Relaxed structures: Al

In pure Al, one Al atom in 36 was replaced by Li, Co or Pt. All runs used one cell of 36 atoms, in which the atoms and the lattice relaxed.

Li substituting for Al in Al (P63/mmc), 1 in 36, relaxed in r2SCAN (VASP):
{"group": "P-6m2", "cell": {"a": 8.435, "c": 9.313}, "sites": [["Al", "1b", 0, 0, 0.5], ["Al", "1c", "1/3", "2/3", 0], ["Al", "1d", "1/3", "2/3", 0.5], ["Al", "1e", "2/3", "1/3", 0], ["Al", "1f", "2/3", "1/3", 0.5], ["Al", "6l", 0.0011, 0.3339, 0], ["Al", "6m", 0, 0.3332, 0.5], ["Al", "6n", 0.1112, 0.2225, 0.2492], ["Al", "6n", 0.1116, 0.5558, 0.2505], ["Al", "6n", 0.4444, 0.2222, 0.2495], ["Li", "1a", 0, 0, 0]]}

Li substituting for Al in Al (P63/mmc), 1 in 36, relaxed in PBEsol (VASP):
{"group": "P-6m2", "cell": {"a": 8.489, "c": 9.404}, "sites": [["Al", "1b", 0, 0, 0.5], ["Al", "1c", "1/3", "2/3", 0], ["Al", "1d", "1/3", "2/3", 0.5], ["Al", "1e", "2/3", "1/3", 0], ["Al", "1f", "2/3", "1/3", 0.5], ["Al", "6l", 0.0011, 0.3338, 0], ["Al", "6m", 0, 0.3331, 0.5], ["Al", "6n", 0.1112, 0.2225, 0.2489], ["Al", "6n", 0.1115, 0.5558, 0.2503], ["Al", "6n", 0.4445, 0.2223, 0.2493], ["Li", "1a", 0, 0, 0]]}

Co substituting for Al in Al (P63/mmc), 1 in 36, relaxed in r2SCAN (VASP):
{"group": "P-6m2", "cell": {"a": 8.359, "c": 9.304}, "sites": [["Al", "1b", 0, 0, 0.5], ["Al", "1c", "1/3", "2/3", 0], ["Al", "1d", "1/3", "2/3", 0.5], ["Al", "1e", "2/3", "1/3", 0], ["Al", "1f", "2/3", "1/3", 0.5], ["Al", "6l", 0.3256, 0.0014, 0], ["Al", "6m", 0.0019, 0.3331, 0.5], ["Al", "6n", 0.1083, 0.2165, 0.2423], ["Al", "6n", 0.11, 0.555, 0.2471], ["Al", "6n", 0.4458, 0.2229, 0.2513], ["Co", "1a", 0, 0, 0]]}

Co substituting for Al in Al (P63/mmc), 1 in 36, relaxed in PBEsol (VASP):
{"group": "P-6m2", "cell": {"a": 8.409, "c": 9.395}, "sites": [["Al", "1b", 0, 0, 0.5], ["Al", "1c", "1/3", "2/3", 0], ["Al", "1d", "1/3", "2/3", 0.5], ["Al", "1e", "2/3", "1/3", 0], ["Al", "1f", "2/3", "1/3", 0.5], ["Al", "6l", 0.3248, 0.0015, 0], ["Al", "6m", 0.002, 0.333, 0.5], ["Al", "6n", 0.108, 0.2159, 0.2412], ["Al", "6n", 0.1099, 0.5549, 0.2466], ["Al", "6n", 0.4458, 0.2229, 0.2515], ["Co", "1a", 0, 0, 0]]}

Pt substituting for Al in Al (P63/mmc), 1 in 36, relaxed in r2SCAN (VASP):
{"group": "P-6m2", "cell": {"a": 8.387, "c": 9.353}, "sites": [["Al", "1b", 0, 0, 0.5], ["Al", "1c", "1/3", "2/3", 0], ["Al", "1d", "1/3", "2/3", 0.5], ["Al", "1e", "2/3", "1/3", 0], ["Al", "1f", "2/3", "1/3", 0.5], ["Al", "6l", 0.331, 0.0012, 0], ["Al", "6m", 0.0011, 0.3338, 0.5], ["Al", "6n", 0.1099, 0.2198, 0.2475], ["Al", "6n", 0.1107, 0.5554, 0.2478], ["Al", "6n", 0.4461, 0.2231, 0.251], ["Pt", "1a", 0, 0, 0]]}

Pt substituting for Al in Al (P63/mmc), 1 in 36, relaxed in PBEsol (VASP):
{"group": "P-6m2", "cell": {"a": 8.436, "c": 9.444}, "sites": [["Al", "1b", 0, 0, 0.5], ["Al", "1c", "1/3", "2/3", 0], ["Al", "1d", "1/3", "2/3", 0.5], ["Al", "1e", "2/3", "1/3", 0], ["Al", "1f", "2/3", "1/3", 0.5], ["Al", "6l", 0.33, 0.0012, 0], ["Al", "6m", 0.0012, 0.3337, 0.5], ["Al", "6n", 0.1096, 0.2192, 0.2464], ["Al", "6n", 0.1104, 0.5552, 0.2474], ["Al", "6n", 0.4461, 0.223, 0.2509], ["Pt", "1a", 0, 0, 0]]}
